Relaxed structures: Fd-3m Ti2C(110) on Fm-3m NaH(100)

2 cells of Ti2C(110) on 9 of NaH(100), with [1-12] along [011]; the film is strained by +1.5% and −4.3% in the plane and +1.5% along its normal. The learned potential PET-MAD placed the film on the substrate, for up to three pairs of terminations. DFT then relaxed up to 6 Å on each side of the interface, with the rest of the substrate held and the rest of the film rigid, and the same atoms of each slab alone.

The interface (32 C, 72 H, 72 Na and 64 Ti atoms), relaxed in r2SCAN+rVV10:
240
Lattice="-10.0954 0 0 -3.3651 -10.0954 0 0 0 44.8" pbc="T T F"
H -10.097 -10.091 6.937
H -6.732 -10.091 6.937
H -3.367 -10.091 6.937
H -10.097 -6.726 6.937
H -6.732 -6.726 6.937
H -3.367 -6.726 6.937
H -10.097 -3.361 6.937
H -6.732 -3.361 6.937
H -3.367 -3.361 6.937
Na -11.775 -8.413 6.958
Na -8.41 -8.413 6.958
Na -5.045 -8.413 6.958
Na -11.775 -5.048 6.958
Na -8.41 -5.048 6.958
Na -5.045 -5.048 6.958
Na -8.41 -1.682 6.958
Na -5.045 -1.682 6.958
Na -1.68 -1.682 6.958
Na -13.45 -10.089 9.326
Na -10.085 -10.089 9.326
Na -6.72 -10.089 9.326
H -11.775 -8.406 9.332
H -8.41 -8.406 9.332
H -5.045 -8.406 9.332
Na -10.085 -6.723 9.326
Na -6.72 -6.723 9.326
Na -3.355 -6.723 9.326
H -8.41 -5.041 9.332
H -5.045 -5.041 9.332
H -1.68 -5.041 9.332
Na -10.085 -3.358 9.326
Na -6.72 -3.358 9.326
Na -3.355 -3.358 9.326
H -8.41 -1.676 9.332
H -5.045 -1.676 9.332
H -1.68 -1.676 9.332
Na -11.778 -8.413 11.701
Na -8.413 -8.413 11.701
Na -5.048 -8.413 11.701
H -10.095 -6.73 11.701
H -6.73 -6.73 11.701
H -3.365 -6.73 11.701
Na -8.413 -5.048 11.701
Na -5.048 -5.048 11.701
Na -1.683 -5.048 11.701
H -10.095 -3.365 11.701
H -6.73 -3.365 11.701
H -3.365 -3.365 11.701
Na -8.413 -1.683 11.701
Na -5.048 -1.683 11.701
Na -1.683 -1.683 11.701
H -6.73 0 11.701
H -3.365 0 11.701
H 0 0 11.701
H -11.778 -8.413 14.08
H -8.413 -8.413 14.08
H -5.048 -8.413 14.08
Na -10.095 -6.73 14.08
Na -6.73 -6.73 14.08
Na -3.365 -6.73 14.08
H -8.413 -5.048 14.08
H -5.048 -5.048 14.08
H -1.683 -5.048 14.08
Na -10.095 -3.365 14.08
Na -6.73 -3.365 14.08
Na -3.365 -3.365 14.08
H -8.413 -1.683 14.08
H -5.048 -1.683 14.08
H -1.683 -1.683 14.08
Na -6.73 0 14.08
Na -3.365 0 14.08
Na 0 0 14.08
Na -11.778 -8.413 16.46
Na -8.413 -8.413 16.46
Na -5.048 -8.413 16.46
H -10.095 -6.73 16.46
H -6.73 -6.73 16.46
H -3.365 -6.73 16.46
Na -8.413 -5.048 16.46
Na -5.048 -5.048 16.46
Na -1.683 -5.048 16.46
H -10.095 -3.365 16.46
H -6.73 -3.365 16.46
H -3.365 -3.365 16.46
Na -8.413 -1.683 16.46
Na -5.048 -1.683 16.46
Na -1.683 -1.683 16.46
H -6.73 0 16.46
H -3.365 0 16.46
H 0 0 16.46
H -11.778 -8.413 18.839
H -8.413 -8.413 18.839
H -5.048 -8.413 18.839
Na -10.095 -6.73 18.839
Na -6.73 -6.73 18.839
Na -3.365 -6.73 18.839
H -8.413 -5.048 18.839
H -5.048 -5.048 18.839
H -1.683 -5.048 18.839
Na -10.095 -3.365 18.839
Na -6.73 -3.365 18.839
Na -3.365 -3.365 18.839
H -8.413 -1.683 18.839
H -5.048 -1.683 18.839
H -1.683 -1.683 18.839
Na -6.73 0 18.839
Na -3.365 0 18.839
Na 0 0 18.839
H -10.059 -0.049 21.002
Na -8.409 -8.435 21.13
H -6.823 -6.825 21.102
Na -11.83 -8.447 21.224
H -3.247 -6.762 21.225
Na -5.011 -5.215 21.229
Na -1.739 -5.057 21.22
Na -8.231 -4.936 21.245
H -3.337 -3.343 21.169
Na -4.952 -1.687 21.204
Na -1.672 -1.613 21.194
Na -4.943 -8.418 21.308
H -10.196 -3.421 21.294
H -6.577 -3.269 21.272
Na -8.527 -1.729 21.306
H -10.121 -10.09 21.404
H -6.755 -10.075 21.402
H -10.009 -6.717 21.39
H -5.277 -5.723 23.363
H -4.416 -8.892 23.471
Na -9.077 -6.43 23.594
H -8.078 -4.492 23.561
Na -5.803 -3.671 23.638
Na -10.377 -3.412 23.63
H -9.022 -1.647 23.628
Na -7.264 -0.347 23.699
Na -6.448 -9.429 23.85
Na -3.538 -6.884 23.922
H -8.81 -9.483 24.514
H -2.216 -4.567 24.463
H -4.332 -2.218 24.539
H -10.899 -7.179 24.55
Na -0.129 -0.197 24.983
Na -6.42 -6.098 25.218
Na -8.211 -3.069 25.366
H -2.755 -1.108 25.423
Ti -3.127 -3.218 25.821
Ti -9.878 -8.329 25.885
Ti -11.459 -5.734 25.877
Ti -4.761 -0.766 25.868
C -2.28 -4.507 27.246
C -9.001 -9.58 27.267
Ti -7.276 -8.438 27.337
Ti -12.349 -8.292 27.348
C -10.68 -7.039 27.301
Ti -9.028 -5.758 27.335
Ti -3.992 -5.654 27.308
C -4.007 -2.034 27.335
Ti -2.358 -0.751 27.295
Ti -7.391 -0.581 27.301
Ti -10.655 -3.365 27.354
Ti -5.612 -3.306 27.364
Ti -9.864 -8.327 28.736
Ti -11.51 -5.755 28.733
Ti -3.122 -3.284 28.729
Ti -4.797 -0.718 28.739
C -11.557 -9.559 28.82
C -6.461 -9.596 28.824
C -9.819 -4.529 28.826
C -4.799 -4.533 28.834
Ti -4.807 -8.319 28.936
Ti -6.47 -5.799 28.936
Ti -8.156 -3.26 28.938
Ti -9.85 -0.744 28.932
C -3.959 -9.583 30.384
Ti -12.34 -8.421 30.381
Ti -7.276 -8.375 30.363
C -5.635 -7.058 30.389
Ti -9.033 -5.684 30.375
Ti -3.995 -5.744 30.366
C -7.316 -4.534 30.385
Ti -5.602 -3.38 30.383
Ti -10.637 -3.328 30.362
C -9 -2.005 30.386
Ti -7.369 -0.682 30.355
Ti -2.308 -0.642 30.38
Ti -4.806 -8.334 31.819
Ti -6.464 -5.782 31.82
Ti -8.171 -3.286 31.819
Ti -9.829 -0.734 31.82
C -11.525 -9.582 31.921
C -6.478 -9.582 31.92
C -9.843 -4.534 31.92
C -4.795 -4.535 31.921
Ti -9.854 -8.333 32.022
Ti -11.513 -5.783 32.025
Ti -3.124 -3.286 32.022
Ti -4.782 -0.735 32.025
C -9.002 -9.585 33.441
C -10.684 -7.059 33.441
C -2.272 -4.537 33.441
C -3.954 -2.011 33.441
Ti -12.343 -8.376 33.468
Ti -7.282 -8.416 33.463
Ti -9.027 -5.74 33.468
Ti -3.992 -5.699 33.462
Ti -10.647 -3.369 33.463
Ti -5.613 -3.328 33.468
Ti -7.357 -0.651 33.462
Ti -2.297 -0.693 33.468
Ti -9.851 -8.326 34.864
Ti -11.518 -5.791 34.869
Ti -3.121 -3.278 34.864
Ti -4.788 -0.744 34.869
C -11.511 -9.588 35.016
C -6.489 -9.581 35.014
C -9.855 -4.534 35.014
C -4.781 -4.541 35.016
Ti -4.793 -8.329 35.054
Ti -6.478 -5.792 35.054
Ti -8.159 -3.282 35.054
Ti -9.843 -0.744 35.054
C -3.955 -9.587 36.515
Ti -7.316 -8.392 36.543
C -5.635 -7.062 36.509
Ti -3.959 -5.727 36.547
C -7.32 -4.54 36.515
Ti -10.681 -3.344 36.543
C -9 -2.014 36.509
Ti -7.324 -0.68 36.547
Ti -12.263 -8.447 36.572
Ti -9.107 -5.673 36.575
Ti -5.533 -3.4 36.572
Ti -2.377 -0.626 36.575
Ti -4.815 -8.339 37.897
Ti -6.466 -5.786 37.897
Ti -8.18 -3.292 37.897
Ti -9.831 -0.738 37.897
C -11.637 -9.745 37.965
C -6.369 -9.429 37.968
C -4.906 -4.697 37.965
C -9.734 -4.381 37.968

The strained slab of Fd-3m Ti2C(110) alone (32 C and 64 Ti atoms), relaxed in r2SCAN+rVV10:
96
Lattice="-10.0954 0 0 -3.3651 -10.0954 0 0 0 25.6" pbc="T T F"
Ti -9.842 -8.422 6.787
Ti -11.384 -5.835 6.787
Ti -3.111 -3.374 6.788
Ti -4.654 -0.787 6.787
C -8.93 -9.652 8.131
Ti -7.162 -8.525 8.117
Ti -3.967 -5.73 8.117
C -2.2 -4.604 8.131
Ti -10.528 -3.478 8.117
Ti -7.332 -0.682 8.117
Ti -12.287 -8.423 8.165
C -10.612 -7.128 8.167
Ti -8.938 -5.832 8.165
Ti -5.556 -3.376 8.165
C -3.882 -2.08 8.167
Ti -2.208 -0.785 8.165
Ti -9.796 -8.418 9.595
Ti -11.429 -5.838 9.595
Ti -3.066 -3.37 9.595
Ti -4.699 -0.79 9.595
C -11.476 -9.651 9.661
C -6.385 -9.652 9.662
C -9.75 -4.604 9.662
C -4.745 -4.603 9.661
Ti -4.724 -8.386 9.783
Ti -6.405 -5.869 9.783
Ti -8.089 -3.339 9.783
Ti -9.77 -0.821 9.783
C -3.882 -9.652 11.228
Ti -12.261 -8.499 11.221
Ti -7.2 -8.445 11.207
C -5.565 -7.127 11.233
Ti -8.964 -5.756 11.221
Ti -3.929 -5.81 11.207
C -7.247 -4.604 11.228
Ti -5.531 -3.451 11.221
Ti -10.566 -3.397 11.207
C -8.93 -2.08 11.233
Ti -7.294 -0.762 11.207
Ti -2.234 -0.708 11.221
Ti -4.735 -8.403 12.662
Ti -6.393 -5.851 12.663
Ti -8.101 -3.356 12.662
Ti -9.758 -0.803 12.663
C -11.455 -9.652 12.765
C -6.407 -9.651 12.763
C -9.772 -4.604 12.763
C -4.724 -4.604 12.765
Ti -9.783 -8.403 12.866
Ti -11.442 -5.852 12.868
Ti -3.053 -3.355 12.866
Ti -4.711 -0.804 12.868
C -8.931 -9.654 14.285
Ti -7.211 -8.486 14.306
Ti -12.272 -8.445 14.312
C -10.613 -7.128 14.285
Ti -8.957 -5.81 14.311
Ti -3.921 -5.768 14.306
C -2.201 -4.606 14.285
Ti -10.576 -3.438 14.306
Ti -5.542 -3.397 14.312
C -3.883 -2.081 14.285
Ti -2.226 -0.762 14.311
Ti -7.286 -0.721 14.306
Ti -9.78 -8.395 15.708
Ti -11.447 -5.861 15.712
Ti -3.05 -3.348 15.708
Ti -4.717 -0.813 15.712
C -11.44 -9.658 15.859
C -6.419 -9.651 15.857
Ti -4.723 -8.399 15.897
Ti -6.407 -5.861 15.898
C -9.784 -4.603 15.857
C -4.71 -4.61 15.859
Ti -8.088 -3.351 15.897
Ti -9.772 -0.814 15.898
C -3.884 -9.657 17.359
Ti -12.192 -8.517 17.416
Ti -7.245 -8.461 17.387
C -5.564 -7.131 17.353
Ti -3.888 -5.797 17.391
Ti -9.036 -5.743 17.419
C -7.249 -4.609 17.359
Ti -5.462 -3.469 17.416
Ti -10.61 -3.413 17.387
C -8.929 -2.084 17.353
Ti -7.253 -0.749 17.391
Ti -2.306 -0.695 17.419
Ti -4.744 -8.409 18.74
Ti -6.395 -5.855 18.74
Ti -8.109 -3.361 18.74
Ti -9.76 -0.807 18.74
C -11.566 -9.814 18.808
C -6.298 -9.498 18.811
C -4.836 -4.766 18.808
C -9.663 -4.45 18.811
